Relaxed point defects in TeSe (P1)

Each is one defect in a periodic cell, named by the atoms that it adds and removes. Nearby atoms may have rearranged, and its site needn't be the most stable one. Unless it was free, the lattice is the bulk crystal's, which may come from another functional.

As in place of one Se atom (AsSe23Te24, charge +1), loosely relaxed in r2SCAN+rVV10:
48
Lattice="10.8462 -3.7906 0.0062 -1.976 -11.4612 0.0257 1.9919 3.6527 -10.9935" pbc="T T T"
Te 6.397 -4 -10.879
Te 10.718 -3.928 -10.93
Se 9.328 -10.735 -9.15
Se 7.076 -6.94 -9.199
Se 11.315 -6.931 -9.158
Se 6.884 0.623 -9.24
Se 2.686 -6.947 -9.125
Se 4.668 -3.102 -9.096
Se 9.044 -2.982 -9.107
Se 2.558 0.723 -9.142
Te 7.101 -8.823 -7.375
Te 11.216 -1.141 -7.35
Te 2.734 -8.828 -7.28
Te 0.563 -5.047 -7.305
Te 4.766 -5.03 -7.306
Te 9.095 -4.908 -7.321
Te 6.85 -1.162 -7.335
Te 2.544 -1.121 -7.281
Te 9.169 -7.94 -5.748
Te 6.675 -11.581 -5.359
Te 6.602 -3.986 -5.396
Te 0.158 -7.791 -5.333
Te 4.443 -7.734 -5.269
Te 10.858 -3.891 -5.325
Te 4.349 -0.1 -5.33
Te 2.433 -3.95 -5.229
Se 0.69 -10.595 -3.48
Se 4.999 -10.625 -3.496
Se 9.286 -10.637 -3.507
Se 2.727 -6.846 -3.455
Se 4.867 -3.194 -3.513
Se 0.628 -3.069 -3.496
Se 9.162 -2.982 -3.481
Se 6.584 -6.379 -3.031
Se 9.326 -12.356 -1.851
Se 5.003 -12.341 -1.842
Se 2.787 -8.561 -1.766
As 4.914 -4.995 -1.812
Se 0.545 -4.766 -1.816
Se 9.269 -4.683 -1.816
Se 2.765 -0.849 -1.833
Se 6.958 -8.32 -1.693
Te 6.743 -11.467 -0.068
Te 6.639 -3.86 -0.064
Te -1.813 -11.489 -0.011
Te 2.456 -11.446 -0.015
Te 0.145 -7.688 -0.018
Te 2.201 -3.883 -0.01

As in place of one Se atom (AsSe23Te24, atomic moments summing to 0.6 μB), relaxed in r2SCAN+rVV10:
48
Lattice="10.8462 -3.7906 0.0062 -1.976 -11.4612 0.0257 1.9919 3.6527 -10.9935" pbc="T T T"
Te 4.281 -0.154 -10.97
Se 7.031 -6.955 -9.152
Se 2.687 -6.945 -9.168
Se 6.921 0.683 -9.163
Se 9.193 -10.79 -9.142
Se 11.335 -6.919 -9.138
Se 4.786 -3.083 -9.128
Se 9.079 -3.1 -9.137
Se 2.579 0.742 -9.141
Te 2.663 -8.777 -7.303
Te 7.023 -8.829 -7.317
Te 0.485 -4.991 -7.296
Te 4.765 -5.008 -7.3
Te 9.075 -4.992 -7.31
Te 6.888 -1.18 -7.308
Te 11.218 -1.152 -7.3
Te 2.557 -1.145 -7.299
Te 6.726 -11.59 -5.347
Te 8.76 -7.76 -5.348
Te 4.344 -7.662 -5.279
Te 2.271 -3.895 -5.337
Te 6.547 -3.947 -5.344
Te 10.855 -3.93 -5.346
Te 4.347 -0.107 -5.335
Te 0.294 -7.677 -5.224
As 2.531 -6.71 -3.568
Se 0.687 -10.636 -3.468
Se 5.011 -10.629 -3.489
Se 7.084 -6.79 -3.495
Se 0.575 -3 -3.483
Se 4.854 -3.023 -3.495
Se 9.165 -3.004 -3.496
Se 9.349 -10.601 -3.445
Se 4.845 -4.764 -1.853
Se 5.059 -12.326 -1.822
Se 9.407 -12.307 -1.786
Se 7.116 -8.488 -1.816
Se 2.798 -8.401 -1.833
Se 0.607 -4.701 -1.784
Se 9.208 -4.723 -1.832
Se 2.708 -0.894 -1.837
Te 2.406 -11.482 -0.007
Te 6.738 -11.46 0.001
Te 0.245 -7.617 0.014
Te 4.488 -7.585 0.009
Te 8.788 -7.624 0.011
Te 6.587 -3.858 -0.031
Te 0.04 -0.039 -0.03

As in place of one Se atom (AsSe23Te24, charge -1), relaxed in r2SCAN+rVV10:
48
Lattice="10.8462 -3.7906 0.0062 -1.976 -11.4612 0.0257 1.9919 3.6527 -10.9935" pbc="T T T"
Te 0.096 -7.811 -10.964
Te 6.515 -4.009 -10.962
Te 10.922 -3.904 -10.925
Se 2.597 0.731 -9.189
Se 6.889 0.678 -9.166
Se 9.266 -10.711 -9.11
Se 2.665 -6.936 -9.146
Se 7 -6.916 -9.129
Se 11.319 -6.904 -9.126
Se 4.788 -3.113 -9.134
Se 9.144 -3.051 -9.135
Te 2.553 -1.065 -7.361
Te 2.617 -8.85 -7.326
Te 6.983 -8.779 -7.282
Te 0.452 -4.983 -7.29
Te 4.753 -5 -7.305
Te 9.106 -4.938 -7.303
Te 6.852 -1.159 -7.294
Te 11.174 -1.108 -7.305
Te 4.425 -7.779 -5.352
Te 2.251 -3.928 -5.356
Te 6.67 -11.557 -5.319
Te 0.123 -7.738 -5.319
Te 8.72 -7.697 -5.309
Te 6.51 -3.952 -5.312
Te 10.884 -3.909 -5.347
Te 4.302 -0.052 -5.344
Se 0.642 -10.557 -3.468
Se 4.989 -10.618 -3.453
Se 9.275 -10.586 -3.451
Se 2.749 -6.825 -3.491
Se 4.829 -3.079 -3.458
Se 0.569 -3.007 -3.505
Se 9.169 -2.993 -3.48
Se 6.996 -6.736 -3.418
Se 2.717 -0.846 -1.855
Se 5.026 -12.336 -1.791
Se 9.34 -12.297 -1.786
Se 2.829 -8.512 -1.794
As 4.81 -4.878 -1.821
Se 0.708 -4.705 -1.835
Se 9.234 -4.689 -1.81
Se 7.162 -8.423 -1.742
Te 2.628 -3.933 -0.241
Te 2.391 -11.454 0.003
Te 6.7 -11.446 0.018
Te 0.179 -7.627 0.013
Te 6.547 -3.887 -0.049

As in place of one Se atom (AsSe23Te24, charge +3), relaxed in r2SCAN+rVV10:
48
Lattice="10.8462 -3.7906 0.0062 -1.976 -11.4612 0.0257 1.9919 3.6527 -10.9935" pbc="T T T"
Te 8.444 -0.3 -10.979
Te 4.431 -7.758 -10.939
Te 10.787 -3.924 -10.914
Se 9.289 -10.746 -9.22
Se 2.7 -6.898 -9.154
Se 4.775 -3.045 -9.174
Se 6.901 0.762 -9.161
Se 7.083 -6.994 -9.144
Se 11.292 -6.916 -9.144
Se 9.017 -3.109 -9.114
Se 2.108 1.012 -8.627
Te 4.803 -4.93 -7.361
Te 11.241 -1.22 -7.354
Te 7.034 -8.854 -7.261
Te 2.78 -8.756 -7.297
Te 0.42 -5.029 -7.328
Te 6.877 -1.154 -7.315
Te 9.007 -4.991 -7.224
Te 2.328 -1.187 -7.223
Te 4.595 -7.76 -5.372
Te 2.229 -3.937 -5.44
Te 6.466 -3.728 -5.377
Te 6.65 -11.601 -5.298
Te 0.311 -7.8 -5.303
Te 8.805 -7.763 -5.323
Te 10.741 -3.898 -5.257
Te 4.34 -0.168 -5.29
Se 4.739 -2.39 -3.922
Se 2.743 -6.885 -3.56
Se 9.381 -10.735 -3.503
Se 7.067 -6.836 -3.468
Se 0.604 -2.992 -3.543
Se 0.654 -10.632 -3.399
Se 5.03 -10.641 -3.433
Se 9.092 -2.947 -3.423
Se 2.796 -8.553 -1.868
Se 0.701 -4.691 -1.879
Se 5.003 -12.362 -1.813
Se 9.407 -12.411 -1.806
Se 7.199 -8.509 -1.771
Se 9.196 -4.734 -1.824
Se 2.755 -0.877 -1.78
As 4.594 -5.18 -1.42
Te 2.601 -3.92 -0.279
Te 0.057 -0.078 -0.065
Te 6.752 -11.562 0.017
Te 0.184 -7.667 0.014
Te 4.515 -7.612 -0.008

As in place of one Se atom (AsSe23Te24, charge +2, atomic moments summing to 0.7 μB), loosely relaxed in r2SCAN+rVV10:
48
Lattice="10.8462 -3.7906 0.0062 -1.976 -11.4612 0.0257 1.9919 3.6527 -10.9935" pbc="T T T"
Te 6.402 -3.981 -10.907
Te 10.712 -3.935 -10.929
Se 7.091 -6.934 -9.203
Se 11.313 -6.936 -9.161
Se 6.883 0.613 -9.247
Se 9.319 -10.75 -9.14
Se 2.692 -6.931 -9.119
Se 4.656 -3.092 -9.132
Se 9.038 -2.992 -9.11
Se 2.561 0.71 -9.136
Te 7.095 -8.829 -7.378
Te 2.728 -8.822 -7.285
Te 0.548 -5.065 -7.316
Te 4.764 -5.022 -7.313
Te 9.089 -4.92 -7.314
Te 6.85 -1.163 -7.319
Te 11.215 -1.161 -7.337
Te 2.553 -1.133 -7.257
Te 9.166 -7.946 -5.763
Te 6.691 -11.58 -5.354
Te 6.592 -3.98 -5.392
Te 0.152 -7.796 -5.326
Te 4.445 -7.718 -5.286
Te 10.849 -3.898 -5.317
Te 4.362 -0.09 -5.314
Te 2.414 -3.941 -5.248
Se 0.696 -10.596 -3.474
Se 5.015 -10.632 -3.493
Se 9.273 -10.643 -3.509
Se 2.725 -6.811 -3.48
Se 4.836 -3.204 -3.534
Se 0.64 -3.065 -3.491
Se 9.146 -2.992 -3.479
Se 6.61 -6.37 -3.037
Se 9.316 -12.364 -1.854
Se 4.998 -12.345 -1.834
Se 2.79 -8.529 -1.796
As 4.941 -5.004 -1.801
Se 0.535 -4.768 -1.809
Se 9.269 -4.683 -1.798
Se 2.777 -0.851 -1.814
Se 6.963 -8.323 -1.702
Te 6.753 -11.466 -0.068
Te -1.809 -11.494 0.007
Te 2.467 -11.437 0.001
Te 0.135 -7.685 -0.027
Te 2.194 -3.866 -0.008
Te 6.658 -3.861 -0.044

One interstitial H atom (HSe24Te24, charge +1), loosely relaxed in r2SCAN+rVV10:
49
Lattice="10.8462 -3.7906 0.0062 -1.976 -11.4612 0.0257 1.9919 3.6527 -10.9935" pbc="T T T"
Te 4.401 -7.752 -10.953
Te 8.685 -7.784 -10.952
Te 2.115 -3.997 -10.971
Te 4.267 -0.09 -10.969
Te 8.657 -0.118 -10.963
Te 6.443 -4.047 -10.949
Se 9.081 -3.108 -9.151
Se 9.169 -10.743 -9.129
Se 2.672 -6.879 -9.124
Se 6.983 -6.893 -9.104
Se 11.299 -6.869 -9.127
Se 4.757 -3.107 -9.139
Se 2.538 0.764 -9.137
Se 6.938 0.753 -9.139
Te 2.697 -8.795 -7.327
Te 6.993 -8.788 -7.254
Te 0.431 -4.957 -7.288
Te 4.763 -4.952 -7.283
Te 9.059 -4.965 -7.294
Te 11.101 -1.189 -7.336
Te 2.542 -1.122 -7.311
Te 6.855 -1.142 -7.317
Te 4.619 -7.88 -5.455
Te -0.016 -7.756 -5.368
Te 4.337 -0.074 -5.374
Te 6.637 -11.568 -5.305
Te 8.785 -7.706 -5.276
Te 2.215 -3.925 -5.319
Te 6.53 -3.878 -5.336
Te 10.836 -3.887 -5.339
Se 0.667 -10.572 -3.487
Se 4.972 -10.619 -3.464
Se 9.249 -10.616 -3.456
Se 2.679 -7.107 -3.486
Se 0.547 -2.945 -3.476
Se 4.855 -2.868 -3.503
Se 9.158 -2.938 -3.489
Se 7.059 -6.828 -3.445
H 3.701 -6.203 -2.817
Se 5.027 -12.322 -1.771
Se 9.296 -12.336 -1.774
Se 7.135 -8.541 -1.782
Se 0.643 -4.649 -1.8
Se 9.225 -4.649 -1.819
Se 4.928 -4.527 -1.801
Se 2.684 -0.798 -1.825
Se 2.798 -8.845 -1.619
Te -1.929 -11.444 0.012
Te 8.806 -7.624 0.013

One interstitial H atom (HSe24Te24, charge -1), loosely relaxed in r2SCAN+rVV10:
49
Lattice="10.8462 -3.7906 0.0062 -1.976 -11.4612 0.0257 1.9919 3.6527 -10.9935" pbc="T T T"
Te 4.462 -7.885 -10.953
Te 6.48 -4.08 -10.964
Se 9.247 -10.688 -9.169
Se 2.741 -6.972 -9.126
Se 7.076 -7.007 -9.142
Se 11.344 -6.922 -9.14
Se 4.762 -3.265 -9.15
Se 9.028 -3.108 -9.137
Se 6.836 0.741 -9.133
Se 2.542 0.801 -9.125
Te 11.192 -1.132 -7.375
Te 7.122 -8.903 -7.339
Te 0.491 -4.963 -7.29
Te 9.07 -5.004 -7.338
Te 6.823 -1.176 -7.338
Te 2.562 -1.132 -7.337
Te 2.743 -8.766 -7.2
Te 4.765 -5.186 -7.216
Te 6.679 -11.601 -5.385
Te 0.148 -7.813 -5.354
Te 8.798 -7.779 -5.386
Te 6.537 -3.971 -5.353
Te 10.86 -3.874 -5.412
Te 4.348 -0.116 -5.361
Te 4.545 -7.697 -5.275
Te 2.229 -3.9 -5.307
Se 5.037 -10.544 -3.564
Se 0.535 -2.715 -3.571
Se 0.688 -10.662 -3.468
Se 9.248 -10.661 -3.505
Se 7.018 -6.827 -3.527
Se 4.879 -2.991 -3.503
Se 9.174 -2.954 -3.537
Se 2.285 -6.91 -3.095
H 1.112 -6.815 -2.116
Se 5.075 -12.275 -1.863
Se 9.203 -4.639 -1.851
Se 9.331 -12.362 -1.831
Se 7.16 -8.495 -1.827
Se 4.885 -4.687 -1.817
Se 0.431 -4.336 -1.834
Se 2.747 -0.912 -1.812
Se 2.899 -8.79 -1.73
Te 6.787 -11.463 -0.059
Te -1.9 -11.467 -0.017
Te 0.175 -7.695 -0.031
Te 8.777 -7.543 0.011
Te 6.538 -3.793 -0.011
Te 2.202 -3.744 -0.009

One interstitial H atom (HSe24Te24, atomic moments summing to 0.6 μB), loosely relaxed in r2SCAN+rVV10:
49
Lattice="10.8462 -3.7906 0.0062 -1.976 -11.4612 0.0257 1.9919 3.6527 -10.9935" pbc="T T T"
Te 6.418 -4.028 -10.943
Te 10.678 -3.941 -10.936
Te 4.239 -0.108 -10.936
Se 2.689 -6.951 -9.159
Se 6.846 0.716 -9.15
Se 9.22 -10.735 -9.123
Se 7.058 -7.004 -9.135
Se 11.293 -6.958 -9.127
Se 4.728 -3.142 -9.12
Se 8.977 -3.085 -9.102
Se 2.52 0.746 -9.108
Te 7.168 -8.927 -7.343
Te 2.704 -8.819 -7.312
Te 4.751 -5.073 -7.282
Te 0.488 -5.033 -7.277
Te 9.043 -4.985 -7.294
Te 2.532 -1.154 -7.303
Te 6.821 -1.168 -7.317
Te 11.167 -1.161 -7.316
Te 4.676 -7.882 -5.584
Te 10.831 -3.911 -5.353
Te 6.655 -11.605 -5.341
Te 0.153 -7.813 -5.325
Te 8.854 -7.796 -5.328
Te 2.249 -3.983 -5.302
Te 6.518 -3.959 -5.339
Te 4.321 -0.122 -5.343
Se 0.65 -10.651 -3.468
Se 9.29 -10.688 -3.461
Se 4.979 -10.605 -3.507
Se 7.079 -6.871 -3.522
Se 4.841 -3.009 -3.481
Se 9.143 -2.978 -3.495
Se 0.507 -2.898 -3.5
Se 2.634 -6.845 -3.346
H 1.613 -6.01 -2.548
Se 9.333 -12.4 -1.793
Se 5.02 -12.32 -1.829
Se 7.105 -8.532 -1.809
Se 4.898 -4.709 -1.804
Se 9.181 -4.678 -1.815
Se 2.7 -0.901 -1.821
Se 2.761 -8.614 -1.732
Se 0.416 -4.469 -1.719
Te 2.416 -11.489 0.007
Te 6.737 -11.493 -0.029
Te 0.153 -7.674 0.014
Te 6.578 -3.812 -0.007
Te 0.05 -0.039 -0.026

One interstitial O atom (OSe24Te24, charge -2), loosely relaxed in r2SCAN+rVV10:
49
Lattice="10.8462 -3.7906 0.0062 -1.976 -11.4612 0.0257 1.9919 3.6527 -10.9935" pbc="T T T"
Te 0.046 -7.799 -10.921
Te 4.366 -7.84 -10.924
Te 8.716 -7.788 -10.935
Te 2.378 -3.984 -10.936
Se 5.11 -3.08 -9.288
Se 9.147 -3.106 -9.202
Se 9.242 -10.702 -9.053
Se 2.659 -7.036 -9.073
Se 7.002 -6.93 -9.076
Se 11.417 -6.886 -9.123
Se 2.538 0.634 -9.094
Se 6.85 0.727 -9.119
Te 2.688 -8.963 -7.264
Te 7.103 -8.851 -7.277
Te 9.08 -4.928 -7.327
Te 6.877 -1.208 -7.332
Te 11.206 -1.16 -7.268
Te 0.49 -4.89 -7.235
Te 4.62 -4.868 -7.249
Te 2.558 -1.308 -7.245
O 3.481 -5.447 -5.557
Te 4.595 -8.047 -5.384
Te 6.516 -3.88 -5.391
Te 6.662 -11.558 -5.311
Te 0.228 -7.836 -5.299
Te 8.863 -7.666 -5.305
Te 10.816 -3.88 -5.305
Te 4.329 -0.179 -5.336
Te 2.175 -3.965 -5.133
Se 2.939 -6.977 -3.562
Se 0.664 -10.68 -3.461
Se 4.974 -10.563 -3.473
Se 7.065 -6.855 -3.494
Se 4.878 -2.908 -3.493
Se 9.429 -10.676 -3.434
Se 9.137 -2.805 -3.429
Se 0.266 -2.568 -3.415
Se 7.301 -8.558 -1.854
Se 0.575 -4.432 -1.892
Se 2.824 -8.594 -1.794
Se 4.956 -4.631 -1.827
Se 2.657 -0.921 -1.789
Se 5.016 -12.277 -1.73
Se 9.499 -12.331 -1.712
Se 9.058 -4.459 -1.739
Te 4.664 -7.714 -0.115
Te 8.941 -7.636 -0.028
Te 2.235 -3.711 -0.033
Te 6.593 -3.742 0.008

One interstitial O atom (OSe24Te24), loosely relaxed in r2SCAN+rVV10:
49
Lattice="10.8462 -3.7906 0.0062 -1.976 -11.4612 0.0257 1.9919 3.6527 -10.9935" pbc="T T T"
Te 6.473 -3.96 -10.95
Te 4.382 -7.806 -10.925
Te 8.667 -7.796 -10.905
Te 2.198 -3.95 -10.938
Se 9.12 -3.072 -9.172
Se 4.816 -2.936 -9.198
Se 2.543 0.791 -9.186
Se 6.88 0.771 -9.164
Se 9.208 -10.673 -9.12
Se 2.698 -6.946 -9.076
Se 6.968 -6.887 -9.076
Se 11.324 -6.838 -9.12
Te 2.614 -8.89 -7.318
Te 0.475 -4.908 -7.276
Te 4.761 -4.853 -7.302
Te 9.075 -4.905 -7.303
Te 6.87 -1.164 -7.321
Te 2.552 -1.088 -7.338
Te 11.163 -1.1 -7.314
Te 6.971 -8.779 -7.237
O 4.728 -6.271 -5.598
Te 2.256 -3.798 -5.368
Te 6.562 -3.748 -5.394
Te 6.69 -11.586 -5.314
Te 0.132 -7.769 -5.313
Te 8.765 -7.71 -5.292
Te 10.854 -3.84 -5.344
Te 4.322 -0.061 -5.33
Te 4.44 -8.062 -5.165
Se 0.659 -10.594 -3.453
Se 0.549 -2.873 -3.51
Se 9.182 -2.89 -3.486
Se 4.876 -2.824 -3.523
Se 5.015 -10.709 -3.409
Se 9.33 -10.624 -3.444
Se 2.722 -7.065 -3.386
Se 7.015 -6.935 -3.437
Se 4.891 -4.563 -1.877
Se 7.161 -8.606 -1.759
Se 0.662 -4.577 -1.847
Se 9.219 -4.612 -1.821
Se 2.689 -0.864 -1.796
Se 5.01 -12.419 -1.694
Se 9.379 -12.314 -1.747
Se 2.798 -8.709 -1.657
Te -1.939 -11.422 0.026
Te 8.832 -7.614 -0.001
Te 6.567 -3.751 -0.02
Te 2.308 -3.665 -0.032

One interstitial Al atom (AlSe24Te24, charge +3), loosely relaxed in r2SCAN+rVV10:
49
Lattice="10.8462 -3.7906 0.0062 -1.976 -11.4612 0.0257 1.9919 3.6527 -10.9935" pbc="T T T"
Te 8.627 -7.834 -10.958
Te 6.453 -4.1 -10.943
Te 10.68 -3.844 -10.92
Te 4.549 -0.053 -10.878
Se 11.297 -6.834 -9.2
Se 4.715 -3.171 -9.169
Se 6.837 0.646 -9.174
Se 9.165 -10.683 -9.133
Se 2.741 -7.029 -9.119
Se 6.959 -6.858 -9.122
Se 8.944 -3.067 -9.11
Se 2.725 0.769 -9.121
Te 0.459 -4.904 -7.363
Te 11.214 -1.136 -7.392
Te 2.766 -8.936 -7.305
Te 4.725 -5.018 -7.297
Te 9.058 -4.991 -7.328
Te 6.785 -1.264 -7.303
Te 2.597 -1.138 -7.335
Te 7.004 -8.776 -7.234
Te 4.786 -7.925 -5.584
Te 0.324 -7.946 -5.497
Te 2.22 -3.861 -5.4
Te 10.937 -3.935 -5.426
Te 6.566 -11.641 -5.348
Te 6.514 -3.922 -5.339
Te 4.366 -0.148 -5.326
Te 8.885 -7.625 -5.243
Se 0.499 -2.601 -3.741
Se 9.433 -10.868 -3.455
Se 0.665 -10.664 -3.484
Se 4.977 -10.686 -3.469
Se 7.14 -6.766 -3.464
Se 4.845 -2.949 -3.499
Se 9.209 -2.946 -3.529
Se 2.624 -6.963 -3.268
Al 0.554 -6.374 -2.257
Se 4.988 -12.408 -1.778
Se 7.167 -8.474 -1.786
Se 4.918 -4.671 -1.839
Se 9.209 -4.607 -1.822
Se 2.692 -0.897 -1.817
Se 9.255 -12.76 -1.712
Se 2.797 -8.817 -1.679
Se 0.483 -4.084 -1.679
Te 6.636 -3.836 -0.055
Te 2.455 -11.519 0.016
Te -1.902 -11.375 0.012
Te 0.159 -7.89 0.008

One interstitial Al atom (AlSe24Te24, charge +1), loosely relaxed in r2SCAN+rVV10:
49
Lattice="10.8462 -3.7906 0.0062 -1.976 -11.4612 0.0257 1.9919 3.6527 -10.9935" pbc="T T T"
Te 6.397 -4.078 -10.974
Te 2.076 -4.018 -10.955
Te 0.192 -7.778 -10.931
Te 8.663 -7.791 -10.927
Te 4.438 -7.731 -10.94
Te 10.916 -3.916 -10.862
Te 8.907 -0.05 -10.875
Se 6.859 0.652 -9.297
Se 6.964 -6.951 -9.07
Se 2.647 -6.886 -9.093
Se 11.273 -6.942 -9.086
Se 9.034 -3.095 -9.109
Se 4.657 -3.046 -9.122
Se 9.12 -10.685 -9.011
Se 2.314 0.937 -8.995
Te 6.772 -1.147 -7.396
Te 6.901 -8.924 -7.262
Te 2.646 -8.831 -7.34
Te 0.479 -5.062 -7.282
Te 4.742 -4.903 -7.289
Te 9.027 -4.926 -7.26
Te 2.452 -1.003 -7.325
Te 10.996 -1.121 -7.239
Te 4.673 -7.897 -5.527
Te 6.608 -11.588 -5.372
Te 8.866 -7.907 -5.361
Te 6.578 -3.792 -5.446
Te 4.34 -0.092 -5.366
Te -0.028 -7.758 -5.275
Te 2.218 -3.974 -5.296
Te 10.84 -3.86 -5.307
Se 4.837 -2.738 -3.604
Se 4.908 -10.559 -3.469
Se 7.186 -7.027 -3.497
Se 0.409 -3.048 -3.535
Se 9.121 -10.658 -3.42
Se 0.664 -10.529 -3.445
Se 2.749 -6.976 -3.401
Se 9.136 -2.918 -3.439
Se 5.771 -4.527 -2.186
Se 4.968 -12.253 -1.785
Se 0.335 -4.721 -1.847
Se 2.662 -0.747 -1.796
Se 9.229 -12.384 -1.738
Se 2.693 -8.827 -1.711
Se 7.177 -8.576 -1.714
Se 9.317 -4.599 -1.744
Al 3.742 -5.664 -1.637
Te 2.327 -3.978 -0.323

One interstitial Al atom (AlSe24Te24, charge +2, atomic moments summing to 0.6 μB), loosely relaxed in r2SCAN+rVV10:
49
Lattice="10.8462 -3.7906 0.0062 -1.976 -11.4612 0.0257 1.9919 3.6527 -10.9935" pbc="T T T"
Te 6.457 -4.103 -10.94
Te 10.661 -3.842 -10.923
Te 4.533 -0.053 -10.877
Se 11.283 -6.846 -9.153
Se 4.713 -3.222 -9.16
Se 6.805 0.66 -9.166
Se 9.187 -10.637 -9.141
Se 2.753 -7.015 -9.118
Se 7.057 -6.956 -9.129
Se 8.943 -3.087 -9.093
Se 2.719 0.757 -9.12
Te 11.242 -1.123 -7.417
Te 7.119 -8.87 -7.309
Te 4.742 -5.113 -7.27
Te 9.064 -5.023 -7.323
Te 0.481 -4.923 -7.341
Te 6.772 -1.262 -7.319
Te 2.598 -1.139 -7.335
Te 2.767 -8.866 -7.238
Te 0.332 -7.939 -5.504
Te 6.575 -11.627 -5.39
Te 4.673 -7.819 -5.448
Te 2.236 -3.863 -5.371
Te 10.941 -3.939 -5.434
Te 8.851 -7.724 -5.34
Te 6.518 -3.945 -5.346
Te 4.369 -0.145 -5.325
Se 0.522 -2.597 -3.732
Se 9.359 -10.856 -3.452
Se 0.682 -10.664 -3.479
Se 4.991 -10.638 -3.51
Se 7.109 -6.805 -3.507
Se 4.86 -2.959 -3.502
Se 9.209 -2.942 -3.536
Se 2.502 -6.895 -3.198
Al 0.44 -6.324 -2.209
Se 5.011 -12.368 -1.815
Se 7.153 -8.478 -1.805
Se 4.937 -4.675 -1.832
Se 9.188 -4.596 -1.835
Se 2.739 -0.896 -1.811
Se 9.27 -12.755 -1.723
Se 2.828 -8.782 -1.693
Se 0.428 -4.026 -1.661
Te 2.49 -11.519 0.023
Te 6.713 -11.491 -0.027
Te -1.895 -11.4 0.005
Te 0.148 -7.878 0.004
Te 6.631 -3.817 -0.044

One interstitial Na atom (NaSe24Te24, charge +1), relaxed in r2SCAN+rVV10:
49
Lattice="10.8462 -3.7906 0.0062 -1.976 -11.4612 0.0257 1.9919 3.6527 -10.9935" pbc="T T T"
Te 4.42 -7.799 -10.951
Te 2.057 -4.171 -10.956
Te 10.769 -3.889 -10.956
Te 8.588 -0.122 -10.977
Te 4.17 0.259 -10.883
Se 4.913 -3.281 -9.157
Se 9.199 -10.693 -9.134
Se 2.705 -6.961 -9.095
Se 7.028 -6.983 -9.09
Se 11.312 -6.922 -9.129
Se 9.002 -3.122 -9.141
Se 6.899 0.766 -9.118
Se 2.418 0.903 -9.027
Te 2.71 -8.85 -7.28
Te 4.775 -5.083 -7.255
Te 0.464 -4.996 -7.267
Te 9.055 -4.992 -7.302
Te 2.562 -1.104 -7.331
Te 6.863 -1.15 -7.311
Te 11.119 -1.126 -7.334
Te 7.048 -8.854 -7.244
Te 4.591 -7.871 -5.369
Te 10.853 -3.869 -5.379
Te 4.352 -0.103 -5.365
Te 6.659 -11.6 -5.309
Te 0.127 -7.823 -5.339
Te 8.812 -7.721 -5.301
Te 2.241 -3.884 -5.35
Te 6.538 -3.93 -5.33
Se 0.574 -2.715 -3.589
Se 5.003 -10.671 -3.46
Se 9.347 -10.665 -3.457
Se 0.669 -10.606 -3.507
Se 2.764 -7.155 -3.542
Se 7.096 -6.812 -3.462
Se 4.854 -2.915 -3.511
Se 9.162 -2.949 -3.519
Se 5.034 -12.383 -1.769
Se 9.277 -12.419 -1.824
Se 2.867 -8.853 -1.806
Se 7.202 -8.528 -1.807
Se 4.95 -4.609 -1.827
Se 9.208 -4.641 -1.825
Se 0.499 -4.261 -1.78
Se 2.705 -0.819 -1.826
Na 2.433 -6.087 -1.004
Te 6.718 -11.485 0.024
Te -1.941 -11.435 0.017
Te 4.64 -7.878 0.012

One interstitial Na atom (NaSe24Te24, charge -1), loosely relaxed in r2SCAN+rVV10:
49
Lattice="10.8462 -3.7906 0.0062 -1.976 -11.4612 0.0257 1.9919 3.6527 -10.9935" pbc="T T T"
Te 6.578 -3.827 -10.965
Te 0.213 -7.757 -10.898
Te 9.065 -7.769 -10.897
Te 2.287 -3.921 -10.915
Te 10.799 -3.891 -10.929
Na 4.713 -6.206 -10.189
Se 6.852 0.777 -9.219
Se 9.161 -10.706 -9.06
Se 2.339 -7.007 -9.081
Se 7.231 -6.986 -9.129
Se 4.732 -2.99 -9.102
Se 9.092 -3.024 -9.084
Se 2.604 0.699 -9.126
Se 11.383 -6.831 -9.022
Te 2.602 -8.772 -7.263
Te 6.928 -8.789 -7.286
Te 9.114 -4.971 -7.289
Te 4.677 -4.937 -7.289
Te 11.18 -1.114 -7.28
Te 6.828 -1.011 -7.286
Te 0.359 -4.937 -7.237
Te 2.603 -1.114 -7.224
Te 6.599 -3.983 -5.371
Te 6.703 -11.513 -5.283
Te 8.774 -7.759 -5.332
Te 0.195 -7.707 -5.346
Te 4.461 -7.678 -5.348
Te 2.17 -3.912 -5.26
Te 10.898 -3.942 -5.337
Te 4.291 -0.046 -5.156
Se 0.484 -10.479 -3.474
Se 7.035 -6.733 -3.478
Se 2.763 -6.624 -3.501
Se 0.352 -3.135 -3.464
Se 4.985 -3.027 -3.456
Se 9.152 -3.014 -3.502
Se 5.071 -10.67 -3.359
Se 9.268 -10.581 -3.437
Se 2.178 -0.793 -1.925
Se 7.095 -8.391 -1.755
Se 2.905 -8.327 -1.836
Se 0.505 -4.794 -1.763
Se 5.006 -4.732 -1.796
Se 9.215 -4.65 -1.787
Se 5.427 -12.378 -1.708
Se 9.403 -12.249 -1.748
Te 2.623 -12.182 -0.977
Te 2.273 -3.816 -0.024
Te 6.737 -3.836 0.008
